Relaxed structures: amorphous SiO2/HfO2 with an oxide layer of 75% W and 25% Mg

Each slab has the added oxide between SiO2 below and HfO2 above. Learned potentials melted, quenched and relaxed it. DFT then relaxed only its middle, for up to 12 steps.

A slab (Hf24Mg2O116Si24W6), relaxed in r2SCAN:
172
Lattice="10.5 0 0 0 10.5 0 0 0 30" pbc="T T F"
O 7.251 0.693 5.228
O 4.544 0.043 5.312
O 0.292 7.362 5.259
O 9.718 9.804 5.344
O 1.915 9.595 5.384
O 3.735 7.748 5.453
O 5.562 2.706 5.702
O 0.119 4.393 5.677
Si 0.486 8.895 5.828
Si 3.477 9.357 5.834
Si 5.759 1.071 5.865
Si 8.717 0.44 5.96
O 9.642 1.796 5.958
O 4.323 5.068 5.958
Si 0.344 5.976 6.155
Si 3.5 6.407 6.415
Si 5.507 4.121 6.574
O 1.92 6.02 6.633
Si 10.071 3.192 6.671
O 6.832 5.11 6.705
O 9.479 6.137 7.085
O 8.721 3.647 7.436
O 8.28 10.356 7.432
O 5.866 0.78 7.462
O 0.529 8.757 7.463
O 3.595 9.379 7.462
Si 8.234 5.179 7.573
O 4.152 6.838 7.842
O 6.113 8.684 7.848
O 0.654 3.058 7.887
O 5.189 3.599 8.082
Si 6.819 10.139 8.115
Si 4.563 8.34 8.267
O 0.574 0.648 8.459
Si 0.458 9.596 8.835
Si 0.304 2.112 9.149
O 8.112 5.171 9.189
O 9.303 2.505 9.643
Si 5.489 3.679 9.649
O 9.604 9.155 9.603
O 6.885 10.328 9.739
O 4.33 8.472 9.833
O 1.637 9.318 9.917
Si 8.416 3.807 10.109
O 6.924 3.155 10.222
O 5.353 5.225 10.154
O 1.229 2.35 10.433
O 4.383 2.788 10.439
O 9.742 6.755 10.755
Si 9.473 8.317 10.992
Si 6.938 9.848 11.296
Si 4.31 8.41 11.438
O 9.124 4.354 11.46
O 7.97 8.621 11.493
Si 1.555 9.444 11.545
Si 5.424 5.603 11.72
Si 10.097 5.634 11.883
O 5.49 9.418 11.876
Si 1.314 2.005 12.015
Si 4.24 2.863 12.041
O 4.613 6.937 11.977
O 0.14 8.812 12.018
O 1.551 0.438 12.116
O 1.107 5.239 12.074
O 2.895 8.763 12.101
O 7.407 0.514 12.324
O 2.702 2.778 12.485
O 6.836 5.582 12.471
O 4.711 4.349 12.568
O 5.158 1.767 12.753
O 0.284 2.6 13.062
O 9.535 6.218 13.331
Si 6.596 1.404 13.398
Mg 1.595 4.201 13.603
O 7.479 2.732 13.675
Mg 9.345 3.261 14.17
Hf 6.562 4.605 14.194
O 6.303 0.661 14.849
O 3.151 1.324 14.784
O 5.628 6.326 14.934
O 0.178 4.467 15.043
O 5.242 3.398 15.148
O 8.238 4.785 15.126
O 0.6 7.563 15.084
W 9.621 6.286 15.218
O 2.605 4.006 15.294
O 8.331 7.321 15.633
W 3.754 2.555 15.791
O 2.875 9.217 15.849
W 1.351 8.673 16.399
O 5.528 8.857 16.439
O 7.96 9.824 16.463
W 6.446 0.039 16.611
W 5.489 7.01 16.564
O 0.336 10.054 16.602
Hf 1.125 4.205 16.871
O 10.372 5.975 16.984
O 3.846 6.501 16.986
O 4.706 1.552 17.109
O 2.741 2.975 17.431
O 6.722 6.066 17.423
O 7.207 1.557 17.485
O 0.082 2.758 17.581
O 1.595 7.808 18.056
O 6.079 10.182 18.683
O 4.607 4.697 18.832
O 1.703 5.237 18.763
O 1.679 0.326 18.947
Hf 4.22 2.823 18.852
O 8.962 0.169 19.028
O 8.937 5.388 19
O 5.383 7.476 18.985
O 8.851 7.888 18.962
Hf 0.073 1.429 19.113
Hf 3.556 6.433 19.14
Hf 0.04 6.722 19.061
W 7.221 1.25 19.355
Hf 7.269 6.675 19.402
O 8.364 2.63 19.619
O 5.79 2.149 19.925
O 2.885 2.657 20.209
O 3.403 8.233 20.187
O 0.186 3.013 20.441
O 0.353 8.263 20.422
Hf 5.256 9.188 20.421
Hf 9.018 9.269 20.536
Hf 1.959 9.669 20.52
Hf 1.837 4.226 20.647
Hf 8.999 4.272 20.608
O 7.115 8.254 20.737
O 3.796 0.064 20.98
O 0.107 0.257 21.032
O 7.272 0.261 20.962
O 7.307 5.447 20.974
O 0.125 5.583 20.952
O 3.306 5.646 20.959
O 1.907 4.318 22.668
O 5.406 4.316 22.666
O 8.903 4.319 22.669
O 1.908 9.569 22.665
O 5.405 9.565 22.666
O 8.904 9.568 22.663
O 1.907 1.595 22.86
O 5.405 1.592 22.861
O 8.905 1.594 22.86
O 1.905 6.843 22.859
O 5.405 6.841 22.86
O 8.905 6.843 22.86
Hf 0.155 0.481 23.147
Hf 3.654 5.727 23.149
Hf 3.655 0.478 23.152
Hf 7.155 0.478 23.151
Hf 0.154 5.729 23.152
Hf 7.154 5.727 23.151
Hf 5.406 3.062 24.249
Hf 1.906 8.314 24.247
Hf 5.406 8.311 24.25
Hf 8.906 8.314 24.247
Hf 1.907 3.063 24.252
Hf 8.906 3.063 24.251
O 0.155 4.357 24.624
O 3.656 4.354 24.622
O 7.153 4.354 24.623
O 0.154 9.607 24.617
O 3.655 9.604 24.623
O 7.156 9.604 24.622
O 0.155 1.915 24.675
O 3.655 1.913 24.678
O 7.156 1.913 24.677
O 0.155 7.166 24.675
O 3.654 7.163 24.674
O 7.155 7.163 24.676

A slab (Hf24Mg2O116Si24W6), relaxed in r2SCAN:
172
Lattice="10.5 0 0 0 10.5 0 0 0 30" pbc="T T F"
O 6.674 5.241 5.253
O 9.338 4.465 5.393
O 5.724 2.921 5.497
O 8.583 6.984 5.482
O 5.652 0.36 5.626
O 3.814 4.537 5.708
O 0.122 8.522 5.724
O 7.84 9.416 5.72
O 0.932 2.723 5.769
Si 8.158 5.497 5.882
O 5.369 8.294 5.873
O 1.144 0.239 5.967
Si 5.435 4.437 5.951
O 3.397 1.702 6.06
O 3.029 6.829 6.089
Si 9.041 8.372 6.138
Si 5.002 1.686 6.243
Si 0.051 3.935 6.347
Si 6.322 9.556 6.286
Si 1.845 1.586 6.469
O 1.177 5.092 6.569
O 2.973 9.179 6.614
Si 1.333 9.261 6.571
Si 2.759 5.348 6.67
Si 4.019 7.942 6.704
O 5.596 4.886 7.513
O 8.157 5.403 7.51
O 9.838 3.473 7.742
O 5.412 1.902 7.788
O 8.956 8.503 7.76
O 6.14 9.698 7.904
O 1.737 1.59 8.089
O 4.577 7.365 8.141
O 0.969 8.95 8.128
O 3.217 5.222 8.253
Si 8.679 4.283 8.56
Si 4.744 5.787 8.566
O 9.903 0.354 8.822
Si 9.995 9.21 8.773
O 7.448 3.324 9.018
Si 6.192 2.324 9.151
Si 0.853 1 9.271
Si 5.896 10.024 9.49
O 6.684 0.918 9.761
O 4.311 10.268 9.785
O 9.15 4.958 9.932
O 1.749 10.313 9.973
O 5.237 5.669 10.077
O 5.216 3.068 10.223
O 9.883 8.815 10.337
O 0.766 2.147 10.401
O 6.386 9.012 10.668
Si 3.107 10.251 10.846
Si 5.495 4.411 11.089
Si 8.611 4.895 11.46
O 7.031 4.514 11.61
O 2.859 1.047 11.82
Si 1.295 1.571 11.838
O 3.189 8.938 11.838
Si 9.742 9.602 11.779
O 8.272 10.235 11.907
O 0.246 0.346 12.136
O 8.91 6.364 12.056
Si 6.805 9.604 12.169
O 9.486 3.835 12.297
O 4.454 4.465 12.326
O 5.781 0.082 12.843
O 1.324 2.817 12.836
O 9.938 8.486 12.939
O 7.101 8.248 13.178
Si 0.212 3.872 13.355
O 3.445 6.666 13.448
Si 4.059 5.176 13.736
O 0.697 5.36 13.681
W 8.494 7.183 13.713
W 2.955 8.527 13.666
O 1.815 9.834 13.996
O 7.77 2.508 14.219
Mg 4.889 0.682 14.434
O 7.911 5.622 14.395
O 4.311 9.136 14.537
O 9.056 0.054 14.653
O 10.235 3.17 14.744
O 2.899 4.466 14.655
O 5.362 5.274 14.653
Mg 0.061 9.194 14.747
O 1.567 7.637 14.898
W 9.105 1.74 15.145
O 5.327 2.545 15.136
Hf 6.734 4.021 15.221
O 9.232 7.767 15.194
W 1.697 5.828 15.375
O 0.597 0.985 15.736
O 3.569 0.918 16.052
O 0.389 5.36 16.342
O 8.489 2.01 16.762
O 2.889 6.097 16.759
W 1.905 0.887 16.909
Hf 4.602 2.642 17.017
O 7.273 9.78 17.001
O 6.413 3.803 17.163
O 2.497 2.729 17.264
O 1.93 9.612 17.313
O 5.664 1.49 18.19
O 0.82 1.322 18.457
O 9.42 8.604 18.453
W 7.76 9.386 18.585
Hf 7.625 2.582 18.686
O 8.894 4.058 18.657
O 4.018 4.178 18.657
Hf 2.8 6.008 18.797
O 3.99 7.777 18.828
O 6.881 7.815 18.83
O 3.271 0.773 18.936
O 8.478 0.738 18.974
Hf 2.557 9.244 19.245
Hf 2.258 2.75 19.345
O 1.351 4.624 19.272
O 1.441 7.434 19.33
O 6.296 9.869 19.954
Hf 4.989 0.932 20.131
O 6.26 2.73 20.23
Hf 10.044 4.261 20.218
Hf 5.421 7.852 20.247
Hf 10.117 0.849 20.264
Hf 10.197 7.976 20.252
O 0.964 9.74 20.343
Hf 5.179 4.44 20.388
O 6.247 6.028 20.478
O 0.823 2.524 20.658
O 8.86 2.558 20.725
O 3.645 5.938 20.694
O 9.41 6.149 20.685
O 3.717 2.606 20.762
O 8.948 9.543 20.796
O 3.892 9.563 20.757
O 4.909 0.828 22.394
O 10.16 0.837 22.398
O 4.903 4.331 22.389
O 10.154 4.345 22.395
O 4.91 7.827 22.397
O 10.162 7.851 22.406
O 2.379 0.835 22.59
O 7.629 0.835 22.594
O 2.373 4.334 22.582
O 7.626 4.341 22.589
O 2.38 7.837 22.593
O 7.632 7.84 22.601
Hf 3.49 2.585 22.871
Hf 8.739 2.59 22.875
Hf 3.493 6.084 22.872
Hf 8.744 6.089 22.885
Hf 3.495 9.585 22.877
Hf 8.748 9.59 22.889
Hf 0.906 0.838 23.983
Hf 6.155 0.833 23.982
Hf 0.906 4.338 23.978
Hf 6.151 4.334 23.977
Hf 0.911 7.84 23.988
Hf 6.157 7.832 23.985
O 4.854 2.585 24.348
O 10.105 2.597 24.349
O 2.049 2.589 24.401
O 7.296 2.586 24.4
O 2.055 6.084 24.4
O 4.858 6.077 24.351
O 7.301 6.082 24.41
O 10.113 6.094 24.358
O 2.055 9.59 24.406
O 4.86 9.581 24.355
O 7.301 9.586 24.412
O 10.111 9.598 24.369

A slab (Hf24Mg2O116Si24W6), relaxed in r2SCAN:
172
Lattice="10.5 0 0 0 10.5 0 0 0 30" pbc="T T F"
O 9.456 5.36 5.216
O 6.75 5.894 5.237
O 4.896 7.964 5.211
O 4.37 0.25 5.512
O 0.571 7.324 5.512
O 1.628 4.806 5.598
O 2.514 9.02 5.613
O 4.18 5.397 5.67
Si 5.356 6.507 5.831
Si 4.083 9.208 5.936
O 6.089 2.103 5.979
O 3.513 2.834 5.957
Si 8.049 5.33 6.042
Si 0.357 5.767 5.951
O 0.042 10.028 5.966
Si 1.043 8.726 6.172
Si 4.574 1.642 6.33
Si 3.06 4.377 6.27
O 7.927 3.803 6.551
O 8.487 1.21 6.748
Si 7.349 2.369 6.959
Si 9.803 0.37 7.17
O 8.207 6.273 7.363
O 5.62 6.753 7.413
O 4.476 9.098 7.517
O 0.142 5.611 7.572
O 1.114 8.47 7.765
O 4.504 1.344 7.935
O 0.369 1.413 7.875
O 2.906 4.525 7.894
O 9.441 9.755 8.299
Si 4.758 7.742 8.351
O 6.78 2.412 8.495
Si 9.351 6.058 8.477
O 3.315 7.041 8.517
Si 0.017 8.71 8.922
Si 2.938 5.594 9.11
Si 5.496 1.667 9.167
O 9.671 7.403 9.29
Si 0.356 1.793 9.448
O 8.861 5.021 9.614
O 0.27 3.366 9.812
O 5.509 7.953 9.754
O 6.106 0.43 10.037
O 1.606 5.881 9.999
O 9.515 1.133 10.108
O 4.074 5.128 10.169
O 0.875 9.147 10.208
O 1.64 1.241 10.269
O 4.609 2.447 10.274
Si 9.681 4.19 10.724
O 3.404 8.54 11.078
Si 4.958 8.093 11.276
Si 1.853 8.809 11.449
O 8.725 3.151 11.537
Si 6.378 0.226 11.619
Si 9.143 1.576 11.627
Si 1.326 5.951 11.613
O 10.474 5.103 11.812
Si 4.159 5.299 11.786
Si 1.596 1.14 11.904
Si 4.364 2.454 11.87
O 5.876 9.236 11.999
O 7.88 0.647 12.07
O 4.983 6.667 12.06
O 1.209 7.489 12.159
O 2.859 2.078 12.347
O 0.086 1.52 12.424
O 4.784 3.927 12.407
O 2.634 5.349 12.353
O 1.861 10.12 12.387
O 5.404 1.3 12.494
O 7.938 6.837 12.732
O 3.34 8.068 14.213
O 8.36 9.212 14.241
W 8.1 7.452 14.319
Mg 5.593 1.155 14.552
O 9.936 7.072 14.651
O 6.151 7.399 14.746
O 0.467 9.68 14.973
O 5.331 9.827 14.982
O 6.76 2.543 15.14
O 8.933 1.183 15.235
Hf 1.527 7.953 15.225
O 3.844 1.433 15.367
O 1.45 5.925 15.502
W 4.679 8.265 15.483
O 7.937 6.208 15.882
O 9.342 3.835 16.012
W 9.54 10.212 15.965
O 4.286 6.367 16.164
O 4.447 3.905 16.425
Mg 6.058 5.487 16.433
Hf 9.89 5.868 16.422
W 7.921 2.79 16.484
O 1.961 3.156 16.478
O 3.019 8.631 16.595
Hf 2.755 5.15 16.785
O 8.372 9.029 16.793
W 3.693 2.298 16.879
O 0.402 7.79 16.922
O 10.31 0.411 17.436
O 6.992 3.983 17.365
O 5.484 8.506 17.354
O 7.945 1.403 17.675
O 5.079 1.652 17.892
O 0.481 4.929 17.893
O 2.465 1.358 18.106
O 6.195 6.333 18.303
O 2.597 6.524 18.33
Hf 1.025 2.931 18.44
O 9.132 6.584 18.415
Hf 7.478 8.206 18.445
O 2.894 3.923 18.563
Hf 3.828 8.224 18.559
O 9.542 3.044 18.9
Hf 0.319 8.03 18.864
O 1.983 9.091 19.203
O 7.032 9.922 19.235
O 9.408 9.268 19.349
Hf 9.104 0.873 19.397
O 4.339 9.875 19.581
Hf 5.797 0.894 19.713
Hf 9.717 4.997 19.765
Hf 2.563 0.425 19.901
O 0.653 1.35 20.034
Hf 2.674 5.343 19.97
W 6.171 5.631 19.984
O 4.716 4.585 20.065
O 7.608 4.598 20.092
O 0.988 4.105 20.239
O 0.659 6.68 20.302
O 4.209 7.04 20.274
O 7.276 7.234 20.349
O 7.564 1.746 20.352
O 4.051 1.757 20.408
O 2.401 0.563 21.976
O 5.911 0.563 21.977
O 9.402 0.562 21.98
O 2.401 5.814 21.976
O 5.908 5.814 21.978
O 9.402 5.811 21.98
O 2.401 3.087 22.169
O 5.904 3.089 22.171
O 9.401 3.087 22.177
O 2.403 8.338 22.168
O 5.906 8.338 22.172
O 9.404 8.337 22.174
Hf 0.651 1.972 22.463
Hf 4.153 1.974 22.46
Hf 7.652 1.971 22.465
Hf 0.652 7.223 22.462
Hf 4.154 7.224 22.46
Hf 7.654 7.222 22.464
Hf 2.402 4.558 23.558
Hf 5.903 4.558 23.561
Hf 9.402 4.557 23.563
Hf 2.405 9.808 23.559
Hf 5.907 9.808 23.561
Hf 9.405 9.807 23.563
O 0.653 0.6 23.936
O 4.154 0.601 23.929
O 7.653 0.598 23.939
O 7.652 5.848 23.937
O 0.651 5.85 23.934
O 4.152 5.85 23.93
O 0.653 3.41 23.988
O 4.151 3.41 23.984
O 7.65 3.408 23.991
O 0.656 8.66 23.986
O 4.154 8.66 23.985
O 7.655 8.657 23.99

A slab (Hf24Mg2O116Si24W6), relaxed in r2SCAN:
172
Lattice="10.5 0 0 0 10.5 0 0 0 30" pbc="T T F"
O 3.771 7.743 5.326
O 9.585 5.311 5.429
O 9.933 0.17 5.604
O 9.465 2.635 5.552
O 1.26 6.575 5.603
O 5.697 9.625 5.606
O 1.648 9.165 5.704
O 7.476 1.032 5.966
Si 2.315 7.725 6.022
O 9.752 8.157 5.982
O 6.062 6.858 6.097
Si 5.131 8.196 6.113
Si 10.224 6.617 6.167
Si 9.016 1.282 6.32
O 4.958 1.707 6.303
Si 0.182 9.459 6.319
Si 6.038 0.501 6.429
Si 9.757 3.975 6.357
O 5.662 4.224 6.671
O 0.708 3.971 7.074
Si 4.71 3.021 7.241
O 3.136 3.356 7.269
Si 5.891 5.716 7.271
O 8.655 4.036 7.546
O 2.402 7.455 7.632
O 9.818 6.382 7.739
O 4.741 8.423 7.683
O 9.345 1.273 7.941
O 0.458 9.829 7.895
O 6.136 0.165 7.989
Si 1.774 3.389 8.139
O 4.539 5.926 8.162
O 7.151 5.95 8.26
Si 8.667 5.42 8.38
Si 3.788 7.325 8.439
O 1.317 1.88 8.57
Si 0.189 0.711 8.729
O 5.104 2.772 8.785
Si 5.901 1.315 9.195
O 2.16 4.284 9.406
O 7.382 1.586 9.789
O 9.352 5.185 9.846
O 3.354 7.488 9.971
O 9.929 0.565 10.212
O 4.888 0.803 10.361
Si 8.392 0.818 10.822
Si 2.398 4.067 11.006
O 0.911 6.652 11.045
Si 10.374 5.337 11.106
Si 2.539 6.907 11.249
O 7.587 9.955 11.242
O 3.329 2.802 11.335
O 0.834 4.064 11.477
O 3.116 5.413 11.583
Si 4.43 1.647 11.673
O 7.917 7.547 11.918
O 8.395 1.708 12.181
O 9.317 5.371 12.325
O 5.755 2.246 12.384
O 2.968 7.995 12.387
Si 7.216 8.931 12.444
O 3.665 0.581 12.636
O 5.6 8.622 12.623
Si 8.388 6.47 12.991
Si 7.189 2.151 13.197
Si 4.228 8.242 13.401
O 1.448 1.82 13.591
O 7.599 3.608 13.77
O 7.055 6.052 13.83
O 7.88 9.284 13.858
W 2.623 0.755 14.203
O 9.367 6.99 14.206
O 1.55 6.622 14.348
O 4.248 6.812 14.256
O 6.994 1.214 14.484
O 3.869 9.356 14.55
O 2.865 4.219 14.985
O 5.311 4.022 15.085
O 10.487 4.486 15.117
W 6.866 4.746 15.145
O 3.618 1.698 15.262
O 1.483 10.259 15.349
W 3.019 5.886 15.353
W 0.061 6.607 15.535
Hf 7.353 10.125 15.621
O 6.209 8.527 16.028
O 0.098 8.316 16.12
O 8.002 3.683 16.277
O 10.269 2.019 16.542
Mg 4.18 3.16 16.476
W 9.805 3.697 16.555
O 6.654 5.868 16.554
Hf 4.515 9.249 16.62
Si 1.335 9.294 16.642
O 1.546 5.986 16.661
O 5.716 0.414 16.79
O 9.411 5.993 16.831
O 2.611 8.303 16.838
O 3.977 5.895 16.908
O 8.398 0.105 17.245
O 3.134 0.224 17.4
O 5.552 3.191 17.979
O 0.707 9.891 18.006
O 3.129 2.921 18.113
O 10.457 4.224 18.182
Hf 6.431 1.423 18.392
Hf 6.277 6.685 18.446
O 4.696 8.143 18.362
Hf 9.742 0.936 18.532
O 8.08 7.758 18.518
O 8.252 2.368 18.551
Hf 2.885 6.616 18.64
O 0.887 7.273 18.769
W 2.833 1.179 18.872
O 1.024 1.859 18.883
Hf 9.557 6.309 18.989
O 7.672 5.305 19.109
O 4.581 1.201 19.405
O 4.82 5.591 19.354
O 2.371 4.975 19.603
Hf 4.449 3.647 19.713
O 6.761 10.426 19.698
Hf 0.935 8.875 20.038
O 9.707 10.131 20.028
Hf 0.969 3.617 20.071
Hf 8.163 3.663 20.145
Hf 7.945 8.967 20.142
O 2.432 10.309 20.076
Mg 4.553 8.919 20.245
O 9.87 4.961 20.442
O 2.804 7.761 20.395
O 6.303 2.829 20.453
O 6.304 7.731 20.49
O 9.749 2.381 20.56
O 2.76 2.545 20.575
O 9.702 7.67 20.582
O 1.009 3.639 22.194
O 4.514 3.638 22.188
O 8.013 3.64 22.191
O 1.014 8.89 22.204
O 4.516 8.891 22.204
O 8.017 8.893 22.206
O 1.013 1.112 22.392
O 4.513 1.111 22.391
O 8.013 1.112 22.398
O 1.015 6.364 22.392
O 4.515 6.364 22.387
O 8.014 6.367 22.393
Hf 2.763 2.228 22.674
Hf 6.263 2.227 22.676
Hf 9.762 2.23 22.68
Hf 2.765 7.481 22.685
Hf 6.264 7.482 22.684
Hf 9.765 7.482 22.686
Hf 1.013 4.893 23.778
Hf 4.513 4.891 23.773
Hf 8.012 4.891 23.776
Hf 1.013 10.146 23.787
Hf 4.513 10.146 23.788
Hf 8.014 10.144 23.791
O 2.764 3.6 24.143
O 6.262 3.597 24.145
O 2.763 0.795 24.209
O 6.26 0.793 24.212
O 9.764 0.795 24.213
O 9.76 3.599 24.151
O 2.765 6.04 24.206
O 6.261 6.039 24.205
O 9.763 6.04 24.206
O 6.265 8.849 24.16
O 2.763 8.852 24.158
O 9.766 8.852 24.161

A slab (Hf24Mg2O116Si24W6), relaxed in r2SCAN:
172
Lattice="10.5 0 0 0 10.5 0 0 0 30" pbc="T T F"
O 0.125 0.099 5.164
O 0.422 7.996 5.222
O 2.744 9.601 5.371
O 8.546 9.056 5.468
O 8.246 1.367 5.588
Si 1.164 9.407 5.63
O 8.871 6.288 5.731
O 7.656 3.997 5.773
Si 9.131 0.048 5.871
Si 9.46 7.758 5.952
O 4.395 0.877 6.321
O 6.388 6.367 6.308
O 4.925 8.612 6.386
Si 7.702 5.45 6.507
Si 7.792 2.586 6.578
Si 3.871 9.848 6.556
O 3.899 6.18 7.028
O 3.931 3.467 7.132
Si 5.206 7.167 7.069
O 6.352 2.299 7.232
O 1.158 9.436 7.241
Si 4.771 2.083 7.364
O 9.299 10.493 7.5
O 9.624 7.905 7.587
O 8.867 2.793 7.789
Si 3.706 4.853 7.964
Si 10.282 9.322 8.048
O 7.91 5.144 8.113
O 3.472 9.816 8.144
O 5.641 7.363 8.634
O 2.251 5.004 8.663
O 4.45 1.598 8.877
Si 8.786 3.986 8.9
O 10.14 4.799 9.124
O 4.692 5.094 9.277
Si 3.674 0.259 9.453
O 1.164 2.856 9.646
Si 1.117 4.449 9.633
O 10.479 9.238 9.646
Si 5.466 6.405 9.899
O 2.236 0.616 10.083
O 8.154 3.266 10.193
O 4.407 10.031 10.703
Si 1.819 1.982 10.846
O 6.656 5.773 10.805
O 4.917 7.543 10.924
O 9.615 6.982 11.027
Si 10.382 8.455 11.044
O 1.222 5.122 11.12
O 2.942 2.769 11.604
Si 7.912 2.841 11.712
O 1.225 7.741 11.729
O 0.506 1.627 11.807
Si 4.871 8.914 11.774
Si 0.387 6.298 11.855
O 7.701 1.274 12.043
O 9.767 9.479 12.12
O 6.645 3.658 12.308
Si 6.387 5.284 12.332
O 6.157 9.639 12.489
O 9.234 3.366 12.574
O 4.829 5.646 12.736
Mg 3.172 3.969 13.08
O 4.03 8.314 13.06
Si 7.022 0.311 13.203
O 10.441 5.778 13.332
O 7.458 5.837 13.386
W 0.093 2.117 13.563
Si 4.029 6.789 13.659
Si 9.726 9.58 13.738
O 2.579 6.102 13.845
O 1.487 3.047 13.941
O 8.208 10.073 14.051
O 0.201 0.368 14.168
O 6.237 1.274 14.24
O 4.519 3.359 14.227
Hf 8.7 4.582 14.32
O 10.248 8.278 14.483
O 9.448 2.686 14.858
Si 5.672 2.635 14.965
O 4.965 6.841 15.024
Hf 0.81 6.685 15.078
O 7.014 3.723 15.359
O 2.402 8.17 15.537
O 9.817 5.326 15.725
O 2.097 5.225 16.328
O 7.474 6.663 16.345
O 5.304 2.398 16.545
O 1.57 2.391 16.577
W 5.791 6.931 16.704
O 4.805 8.695 16.731
O 3.023 0.371 16.816
W 3.05 9.059 16.903
O 0.247 7.256 17.035
O 0.991 9.738 17.106
O 5.194 5.329 17.237
Hf 6.48 3.728 17.407
W 1.786 4.003 17.538
Mg 9.214 5.995 17.518
W 1.315 0.944 17.892
O 7.233 1.996 18.247
O 8.122 4.535 18.46
O 0.513 4.862 18.468
O 6.072 7.461 18.467
O 2.66 8.181 18.487
Hf 0.151 8.473 18.529
O 10.187 0.329 18.743
O 0.913 2.531 18.828
O 3.126 3.94 18.768
O 8.903 7.465 18.931
O 4.946 0.321 19.04
O 2.322 0.448 19.267
O 5.795 3.528 19.548
W 6.204 1.459 19.632
O 7.399 0.082 19.879
O 0.807 7.243 20.003
Hf 8.088 4.007 20.4
Hf 6.021 7.336 20.413
Hf 0.73 3.798 20.458
O 4.464 5.914 20.531
Hf 2.778 7.294 20.543
Hf 9.15 0.508 20.638
O 4.512 8.654 20.621
Hf 3.647 0.004 20.698
O 9.69 2.522 20.67
Hf 3.948 3.849 20.697
O 9.735 5.185 20.803
O 9.948 9.22 20.757
O 4.697 1.848 20.946
Hf 9.323 7.265 20.855
O 2.163 2.492 21.144
O 2.121 5.291 21.129
O 7.241 5.725 21.119
O 7.302 2.156 21.157
O 7.385 8.521 21.204
O 2.177 9.128 21.229
O 3.345 0.3 22.785
O 8.598 0.301 22.797
O 3.346 3.807 22.791
O 8.597 3.803 22.798
O 3.345 7.299 22.788
O 8.598 7.298 22.797
O 0.819 0.299 22.983
O 6.07 0.301 22.987
O 0.816 3.803 22.978
O 6.071 3.801 22.988
O 0.815 7.297 22.984
O 6.069 7.301 22.99
Hf 1.935 2.052 23.265
Hf 7.188 2.051 23.278
Hf 1.936 5.551 23.27
Hf 7.188 5.553 23.281
Hf 1.933 9.049 23.267
Hf 7.186 9.051 23.279
Hf 4.596 0.299 24.372
Hf 9.853 0.299 24.378
Hf 4.599 3.801 24.375
Hf 9.854 3.8 24.379
Hf 4.595 7.3 24.376
Hf 9.851 7.298 24.382
O 3.303 2.052 24.739
O 3.301 5.559 24.749
O 3.302 9.052 24.74
O 0.5 2.053 24.795
O 5.744 2.051 24.799
O 8.557 2.051 24.752
O 0.5 5.546 24.802
O 5.743 5.549 24.803
O 8.555 5.556 24.758
O 0.501 9.047 24.8
O 5.744 9.051 24.803
O 8.559 9.052 24.751
